Relaxed point defects in RbPb4As3O12 (P63)

Each is one defect in a periodic cell, named by the atoms that it adds and removes. Nearby atoms may have rearranged, and its site needn't be the most stable one. Unless it was free, the lattice is the bulk crystal's, which may come from another functional.

F in place of one O atom (As12FO47Pb16Rb4, charge -1), loosely relaxed in r2SCAN+rVV10:
80
Lattice="10.0956 0 0 5.0478 8.7431 0 0 0 14.8781" pbc="T T T"
O 7.077 0.635 0.485
O 2.108 2.211 0.626
O 6.028 6.247 0.592
O 6.983 3.77 1.459
O 3.44 4.371 1.536
O 4.702 0.783 1.83
As 6.878 5.422 1.826
Pb 7.545 8.629 1.794
As 6.27 0.122 1.895
Pb 8.973 2.24 1.914
Pb 13.854 6.593 1.866
O 8.426 6.107 2.003
O 11.283 7.174 2.031
As 2.224 3.203 2.105
O 10.814 4.113 2.053
F 10.443 0.606 2.932
O 7.157 0.812 3.176
O 5.947 5.716 3.221
Rb 5.18 2.986 3.57
Pb 10.144 5.711 3.597
O 9.035 3.276 4.138
O 13.06 6.417 4.248
O 8.056 8.083 4.213
Pb 7.617 0.041 5.516
O 11.855 4.343 5.541
Pb 6.252 6.636 5.533
O 10.514 8.103 5.475
O 3.841 1.638 5.62
As 8.231 3.458 5.621
As 13.16 5.445 5.636
As 8.91 8.675 5.551
Pb 1.282 2.148 5.688
O 6.827 2.511 5.724
O 4.544 4.621 5.748
O 7.882 5.106 5.803
O 9.338 2.953 6.815
O 12.965 6.525 6.931
O 8.078 8.037 6.889
Pb 5.065 2.867 7.322
Rb 10.137 5.897 7.282
O 7.093 0.655 7.926
O 2.043 2.238 7.898
O 5.947 6.003 7.98
O 7.085 3.695 8.97
O 3.384 4.305 9.093
O 4.678 0.752 9.192
As 6.265 0.117 9.312
Pb 8.813 2.253 9.313
As 2.037 3.261 9.273
As 6.873 5.378 9.258
Pb 13.854 6.551 9.312
Pb 7.618 8.689 9.323
O 10.7 4.156 9.385
O 8.386 6.139 9.411
O 11.28 7.172 9.477
O 7.109 0.841 10.6
O 2.233 2.19 10.566
O 5.92 5.67 10.63
Rb 5.068 2.957 11.027
Pb 10.062 5.76 11.068
O 8.987 3.294 11.481
O 8.234 7.99 11.583
O 13.137 6.391 11.652
O 10.585 7.981 12.944
As 8.24 3.441 13.004
O 11.912 4.346 12.976
As 8.995 8.596 12.979
Pb 7.625 0.05 13.093
O 3.925 1.543 13.099
O 6.827 2.523 13.145
As 13.207 5.455 13.066
Pb 6.284 6.583 13.071
O 4.597 4.646 13.247
O 7.948 5.11 13.186
Pb 1.418 2.144 13.271
O 9.372 2.94 14.165
O 13.001 6.588 14.318
O 8.109 7.935 14.266
Rb 10.202 5.769 14.771
Pb 5.057 2.855 14.852

F in place of one O atom (As12FO47Pb16Rb4, atomic moments summing to 0.7 μB), loosely relaxed in r2SCAN+rVV10:
80
Lattice="10.0956 0 0 5.0478 8.7431 0 0 0 14.8781" pbc="T T T"
O 7.064 0.693 0.505
O 2.049 2.173 0.566
O 6.032 6.188 0.575
O 6.968 3.74 1.527
O 3.503 4.285 1.598
Pb 7.573 8.533 1.715
O 4.673 0.831 1.809
As 6.849 5.4 1.848
As 6.236 0.165 1.906
Pb 8.871 2.199 1.859
As 2.16 3.268 1.88
Pb 13.917 6.693 1.912
O 8.395 6.099 2.031
O 11.223 7.221 2.05
O 10.817 4.165 2.064
F 10.128 0.112 2.224
O 7.124 0.847 3.19
O 5.888 5.732 3.213
Rb 5.142 2.982 3.614
Pb 10.126 5.833 3.662
O 9.159 3.094 4.203
O 8.025 8.13 4.225
O 13.057 6.468 4.274
O 10.485 8.076 5.449
O 11.844 4.367 5.499
Pb 7.582 0.048 5.56
As 8.287 3.447 5.613
O 7.986 5.122 5.609
As 13.15 5.469 5.646
Pb 6.278 6.598 5.569
As 8.892 8.688 5.572
O 3.858 1.646 5.682
Pb 11.354 2.196 5.795
O 6.844 2.566 5.759
O 4.526 4.633 5.764
O 9.347 3.022 6.888
O 8.073 8.024 6.907
O 12.944 6.531 6.953
Rb 10.128 5.903 7.308
Pb 5.088 2.908 7.355
O 7.085 0.668 7.939
O 2.073 2.281 7.953
O 5.984 5.904 7.963
O 7.141 3.689 9.094
O 4.681 0.757 9.216
O 3.388 4.339 9.172
As 6.27 0.128 9.332
Pb 8.856 2.237 9.341
As 2.038 3.306 9.325
As 6.897 5.374 9.293
Pb 13.865 6.576 9.328
Pb 7.63 8.684 9.319
O 10.69 4.178 9.419
O 8.387 6.179 9.434
O 11.292 7.181 9.494
O 7.125 0.836 10.621
O 2.216 2.223 10.618
O 5.911 5.711 10.631
Rb 5.082 2.956 11.043
Pb 10.084 5.826 11.087
O 9.178 3.116 11.589
O 8.212 8.002 11.601
O 13.153 6.444 11.674
O 10.581 8.007 12.937
Pb 1.359 2.176 13.033
As 8.308 3.413 13.025
O 11.9 4.375 12.963
Pb 6.291 6.549 13.038
As 8.986 8.607 12.989
Pb 7.645 0.027 13.072
O 3.891 1.552 13.113
O 6.87 2.526 13.132
O 8.002 5.091 13.055
As 13.209 5.47 13.069
O 4.589 4.645 13.236
O 9.384 2.969 14.259
O 12.983 6.574 14.341
O 8.133 7.908 14.282
Pb 5.139 2.815 14.806
Rb 10.18 5.802 14.771
